Relaxed point defects in CuAcTe2 (R-3m)

Each is one defect in a periodic cell, named by the atoms that it adds and removes. Nearby atoms may have rearranged, and its site needn't be the most stable one. Unless it was free, the lattice is the bulk crystal's, which may come from another functional.

Zr in place of one Ac atom (Ac11Cu12Te24Zr, charge -1, atomic moments summing to 1.1 μB), relaxed in r2SCAN+rVV10:
48
Lattice="9.9107 0 0 4.9553 8.5829 0 0 0 24.633" pbc="T T T"
Cu 7.439 4.283 -0.001
Te 0.012 0.01 2.408
Te 4.967 0.005 2.416
Te 2.489 4.298 2.411
Te 7.425 4.288 2.419
Ac 4.951 2.859 4.18
Ac 9.91 2.851 4.158
Ac 7.419 7.16 4.157
Ac 12.411 7.163 4.164
Te 9.909 5.727 5.813
Te 2.468 1.428 5.874
Te 7.427 1.438 5.884
Te 4.958 5.712 5.882
Cu 9.889 5.702 8.222
Cu 2.344 1.357 8.305
Cu 7.607 1.419 8.312
Cu 5.003 5.873 8.311
Te 9.918 5.708 10.625
Te 2.306 1.301 10.722
Te 7.65 1.322 10.726
Te 4.953 5.956 10.728
Ac 2.477 4.266 12.317
Ac 7.433 4.298 12.317
Zr 4.954 8.576 12.318
Ac 9.935 8.569 12.317
Te 9.902 2.614 13.902
Te 12.58 7.232 13.911
Te 7.231 7.269 13.906
Te 4.967 2.852 14.006
Cu 9.854 2.698 16.317
Cu 7.266 7.169 16.322
Cu 12.524 7.216 16.328
Cu 4.987 2.879 16.408
Te 9.906 2.871 18.745
Te 7.442 7.143 18.749
Te 4.959 2.857 18.816
Te 12.397 7.158 18.759
Ac 2.455 1.42 20.457
Ac 7.452 1.425 20.475
Ac 4.959 5.731 20.471
Ac 9.918 5.719 20.45
Te 2.473 4.277 22.203
Te 7.443 4.293 22.213
Te 4.957 8.572 22.217
Te 9.899 8.578 22.206
Cu 2.491 4.275 24.623
Cu 4.978 8.58 24.628
Cu 9.912 8.577 24.627

Zr in place of one Ac atom (Ac11Cu12Te24Zr, atomic moments summing to 0.6 μB), relaxed in r2SCAN+rVV10:
48
Lattice="9.9107 0 0 4.9553 8.5829 0 0 0 24.633" pbc="T T T"
Cu 0.042 0 0
Cu 7.44 4.31 0.009
Cu 9.895 8.573 0
Te 0.014 0.011 2.41
Te 4.947 0.03 2.422
Te 2.507 4.277 2.417
Te 7.405 4.285 2.43
Ac 9.907 2.86 4.132
Ac 7.424 7.156 4.139
Ac 12.394 7.16 4.121
Ac 4.949 2.858 4.207
Te 9.911 5.726 5.818
Te 2.45 1.418 5.89
Te 7.446 1.417 5.891
Te 4.946 5.738 5.892
Cu 9.915 5.71 8.225
Cu 2.299 1.341 8.313
Cu 7.646 1.333 8.31
Cu 4.955 5.946 8.309
Te 9.931 5.706 10.634
Te 2.27 1.3 10.737
Te 7.674 1.306 10.734
Te 4.956 5.986 10.734
Ac 2.486 4.282 12.331
Ac 7.44 4.302 12.315
Zr 4.962 8.579 12.317
Ac 9.931 8.571 12.302
Te 9.907 2.595 13.902
Te 7.221 7.292 13.893
Te 12.616 7.276 13.898
Te 4.972 2.843 13.998
Cu 9.906 2.641 16.326
Cu 7.249 7.239 16.317
Cu 12.595 7.257 16.323
Cu 4.972 2.864 16.407
Te 9.916 2.845 18.744
Te 7.426 7.16 18.737
Te 12.419 7.17 18.745
Te 4.966 2.857 18.815
Ac 9.92 5.723 20.434
Ac 2.478 1.423 20.497
Ac 7.445 1.427 20.509
Ac 4.964 5.721 20.501
Te 7.463 4.304 22.219
Te 12.372 4.293 22.205
Te 4.968 8.575 22.223
Te 9.91 8.551 22.211
Cu 2.496 4.275 24.627

Zr in place of one Ac atom (Ac24Cu25Te50Zr, charge +1), relaxed in r2SCAN+rVV10:
100
Lattice="-12.3884 -7.1524 8.211 0 14.3049 8.211 -12.3884 7.1524 -8.211" pbc="T T T"
Cu -12.388 7.151 -8.209
Te -12.385 7.148 -5.793
Ac -14.86 5.716 -4.083
Ac -9.915 5.716 -4.078
Ac -12.386 10.007 -4.081
Te -17.373 4.271 -2.411
Te -7.404 4.268 -2.409
Te -12.384 12.904 -2.407
Te -12.389 4.271 -2.339
Te -14.875 8.584 -2.341
Te -9.896 8.586 -2.341
Cu -19.823 -0.002 0.002
Cu -14.863 -0.002 0.001
Cu -9.913 -0.002 0.001
Cu -4.954 -0.002 0.001
Cu -17.339 4.293 -0.002
Cu -7.438 4.293 -0.001
Cu -2.476 4.288 0.001
Cu -4.956 8.584 -0.001
Cu -12.388 12.868 0.002
Cu -7.431 12.87 0
Cu -9.911 17.166 0.001
Cu -12.388 4.61 0.056
Cu -14.584 8.418 0.055
Cu -10.19 8.42 0.054
Te -19.833 0.014 2.418
Te -4.944 0.017 2.418
Te -14.852 0.101 2.409
Te -9.926 0.104 2.409
Te -22.281 4.27 2.416
Te -17.315 4.297 2.409
Te -7.459 4.294 2.411
Te -2.492 4.268 2.418
Te -19.72 8.538 2.407
Te -5.05 8.534 2.407
Te -17.254 12.804 2.408
Te -12.387 12.837 2.414
Te -7.52 12.802 2.407
Te -14.838 17.153 2.415
Te -9.937 17.154 2.418
Te -12.389 4.679 2.477
Te -14.519 8.378 2.477
Te -10.252 8.374 2.476
Ac -17.326 -1.407 4.104
Ac -12.388 -1.418 4.077
Ac -7.451 -1.405 4.103
Ac -19.802 2.865 4.133
Ac -14.81 2.947 4.109
Ac -9.966 2.95 4.111
Ac -4.971 2.865 4.137
Ac -22.258 7.148 4.108
Ac -17.232 7.145 4.101
Zr -12.387 7.143 4.106
Ac -7.538 7.144 4.101
Ac -2.511 7.147 4.108
Ac -14.81 11.342 4.109
Ac -9.965 11.339 4.107
Ac -19.8 11.429 4.074
Ac -4.972 11.427 4.072
Ac -17.323 15.699 4.104
Ac -12.387 15.706 4.139
Ac -7.452 15.697 4.105
Te -14.524 5.913 5.736
Te -10.25 5.917 5.736
Te -12.388 9.604 5.735
Te -14.843 -2.864 5.796
Te -9.932 -2.865 5.794
Te -12.388 1.45 5.804
Te -17.259 1.488 5.803
Te -7.517 1.489 5.804
Te -19.717 5.757 5.803
Te -5.054 5.759 5.803
Te -22.277 10.029 5.796
Te -17.319 9.99 5.8
Te -7.454 9.99 5.799
Te -2.493 10.029 5.793
Te -14.854 14.192 5.804
Te -9.921 14.189 5.804
Te -19.824 14.275 5.796
Te -4.951 14.273 5.796
Cu -9.911 -2.864 8.211
Cu -12.388 1.436 8.215
Cu -7.431 1.431 8.211
Cu -4.956 5.718 8.211
Cu -14.588 5.881 8.157
Cu -10.188 5.882 8.157
Cu -12.388 9.681 8.157
Cu -17.339 10.009 8.211
Cu -7.437 10.01 8.211
Cu -2.476 10.014 8.21
Te -12.386 1.39 10.623
Te -14.875 5.711 10.553
Te -9.896 5.71 10.551
Te -17.372 10.021 10.62
Te -12.388 10.019 10.553
Te -7.404 10.024 10.619
Ac -12.385 4.288 12.292
Ac -14.863 8.573 12.297
Ac -9.911 8.573 12.294
Te -12.386 7.142 14.007

Zr in place of one Ac atom (Ac11Cu12Te24Zr, charge +1), relaxed in HSE06:
48
Lattice="9.9107 0 0 4.9553 8.5829 0 0 0 24.633" pbc="T T T"
Cu 0.007 0 -0.002
Cu 4.954 -0.001 -0.002
Cu 7.435 4.294 0
Te 0.01 0.008 2.436
Te 4.955 0.017 2.446
Te 2.495 4.287 2.444
Te 7.416 4.283 2.446
Ac 9.91 2.861 4.128
Ac 7.428 7.152 4.132
Ac 12.395 7.158 4.122
Ac 4.949 2.857 4.169
Te 9.912 5.724 5.823
Te 2.459 1.421 5.876
Te 7.438 1.425 5.875
Te 4.951 5.727 5.878
Cu 9.919 5.718 8.248
Cu 2.272 1.308 8.306
Cu 7.651 1.303 8.302
Cu 4.953 5.961 8.306
Te 9.926 5.707 10.69
Te 2.213 1.257 10.76
Te 7.733 1.267 10.757
Te 4.965 6.049 10.761
Ac 2.483 4.271 12.316
Ac 7.439 4.286 12.32
Zr 4.951 8.571 12.318
Ac 9.922 8.566 12.308
Te 9.903 2.514 13.87
Te 4.957 2.836 13.937
Te 7.15 7.305 13.866
Te 12.671 7.292 13.872
Cu 9.909 2.61 16.324
Cu 7.225 7.264 16.321
Cu 12.608 7.271 16.328
Cu 4.96 2.855 16.38
Te 7.43 7.157 18.75
Te 4.962 2.862 18.805
Te 9.914 2.858 18.751
Te 12.409 7.165 18.756
Ac 2.474 1.428 20.497
Ac 7.443 1.431 20.504
Ac 4.96 5.725 20.501
Ac 9.919 5.726 20.46
Te 7.452 4.302 22.186
Te 12.374 4.295 22.183
Te 4.957 8.577 22.193
Te 9.909 8.567 22.184
Cu 2.479 4.29 24.63

Zr in place of one Ac atom (Ac11Cu12Te24Zr, atomic moments summing to 0.7 μB), relaxed in HSE06:
48
Lattice="9.9107 0 0 4.9553 8.5829 0 0 0 24.633" pbc="T T T"
Cu 0.025 0 -0.001
Cu 2.489 4.282 -0.001
Cu 7.438 4.303 0.002
Cu 9.901 8.577 0.001
Te 0.005 0.009 2.432
Te 4.953 0.025 2.446
Te 2.5 4.282 2.444
Te 7.409 4.283 2.446
Ac 9.908 2.858 4.126
Ac 7.421 7.157 4.136
Ac 12.399 7.159 4.113
Ac 4.951 2.86 4.201
Te 9.917 5.727 5.798
Te 2.447 1.422 5.87
Te 7.452 1.414 5.863
Te 4.943 5.743 5.871
Cu 9.918 5.712 8.229
Cu 2.299 1.346 8.314
Cu 7.644 1.338 8.305
Cu 4.955 5.946 8.311
Te 7.68 1.302 10.75
Te 9.933 5.706 10.659
Te 2.266 1.3 10.758
Te 4.957 5.995 10.756
Zr 0.007 -0.001 12.315
Ac 2.494 4.277 12.333
Ac 7.436 4.293 12.318
Ac 9.929 8.582 12.304
Te 9.913 2.586 13.881
Te 7.212 7.292 13.875
Te 12.624 7.276 13.883
Te 4.973 2.846 13.974
Cu 9.905 2.639 16.325
Cu 7.25 7.234 16.32
Cu 12.59 7.249 16.329
Cu 4.972 2.864 16.403
Te 9.914 2.839 18.765
Te 4.972 2.859 18.833
Te 7.426 7.155 18.762
Te 12.422 7.169 18.772
Ac 9.921 5.721 20.434
Ac 2.474 1.42 20.497
Ac 7.451 1.425 20.517
Ac 4.965 5.728 20.504
Te 7.461 4.303 22.19
Te 12.373 4.297 22.187
Te 4.962 8.574 22.2
Te 9.912 8.557 22.189

Zr in place of one Ac atom (Ac11Cu12Te24Zr, charge -1, atomic moments summing to 1.2 μB), relaxed in HSE06:
48
Lattice="9.9107 0 0 4.9553 8.5829 0 0 0 24.633" pbc="T T T"
Cu 2.486 4.282 0
Cu 7.437 4.286 -0.001
Cu 4.969 8.582 -0.002
Cu 9.912 8.579 -0.002
Te 0.007 0.009 2.433
Te 4.967 0.006 2.442
Te 2.489 4.3 2.444
Te 7.422 4.289 2.441
Ac 9.912 2.861 4.143
Ac 7.431 7.157 4.143
Ac 12.403 7.162 4.149
Ac 4.951 2.856 4.172
Te 9.916 5.726 5.787
Te 2.463 1.424 5.855
Te 7.441 1.432 5.852
Te 4.96 5.724 5.853
Cu 9.895 5.705 8.221
Cu 2.364 1.365 8.313
Cu 7.596 1.418 8.306
Cu 5.006 5.861 8.308
Te 9.918 5.708 10.639
Te 2.315 1.306 10.747
Te 7.638 1.321 10.738
Te 4.951 5.948 10.742
Ac 2.48 4.265 12.313
Ac 7.431 4.296 12.314
Zr 4.954 8.577 12.312
Ac 9.932 8.573 12.315
Te 9.903 2.619 13.891
Te 12.573 7.23 13.886
Te 7.239 7.27 13.885
Te 4.968 2.851 13.988
Cu 9.851 2.711 16.323
Cu 7.278 7.164 16.318
Cu 12.506 7.206 16.32
Cu 4.983 2.874 16.407
Te 4.96 2.857 18.839
Te 9.905 2.86 18.777
Te 7.43 7.143 18.771
Te 12.406 7.16 18.777
Ac 2.47 1.416 20.468
Ac 7.437 1.424 20.49
Ac 4.959 5.721 20.483
Ac 9.917 5.728 20.459
Te 7.447 4.293 22.191
Te 12.38 4.28 22.19
Te 4.954 8.574 22.197
Te 9.901 8.577 22.189
